Relaxed crystal structures

K2Ce(BO3)2 (R-3m), relaxed in r2SCAN:
{"group": "R-3m", "cell": {"a": 5.464, "c": 17.978}, "sites": [["K", "6c", 0, 0, 0.2084], ["Ce", "3a", 0, 0, 0], ["B", "6c", 0, 0, 0.4095], ["O", "18h", 0.1456, 0.8544, 0.5903]]}

Na2Ge(BO3)2 (R-3m), relaxed in r2SCAN:
{"group": "R-3m", "cell": {"a": 4.932, "c": 15.613}, "sites": [["Na", "6c", 0, 0, 0.2054], ["Ge", "3a", 0, 0, 0], ["B", "6c", 0, 0, 0.4027], ["O", "18h", 0.1603, 0.8397, 0.5928]]}

Na2Ti(BO3)2 (R-3), relaxed in r2SCAN:
{"group": "R-3", "cell": {"a": 4.952, "c": 15.91}, "sites": [["Na", "6c", 0, 0, 0.1989], ["Ti", "3a", 0, 0, 0], ["B", "6c", 0, 0, 0.4049], ["O", "18f", 0.226, 0.9161, 0.5931]]}

Ba2Sn(BO3)2 (C2/m), relaxed in r2SCAN:
{"group": "C2/m", "cell": {"a": 9.877, "b": 5.428, "c": 6.908, "beta": 119.54}, "sites": [["Ba", "4i", 0.2074, 0, 0.6907], ["Sn", "2a", 0, 0, 0], ["B", "4i", 0.4513, 0, 0.2561], ["O", "4i", 0.2915, 0, 0.1623], ["O", "8j", 0.5334, 0.22, 0.2991]]}

Ra2Pb(BO3)2 (C2/m), relaxed in r2SCAN:
{"group": "C2/m", "cell": {"a": 10.115, "b": 5.566, "c": 7.063, "beta": 119.79}, "sites": [["Ra", "4i", 0.2088, 0, 0.6901], ["Pb", "2a", 0, 0, 0], ["B", "4i", 0.4473, 0, 0.2533], ["O", "4i", 0.291, 0, 0.166], ["O", "8j", 0.5273, 0.2149, 0.2935]]}
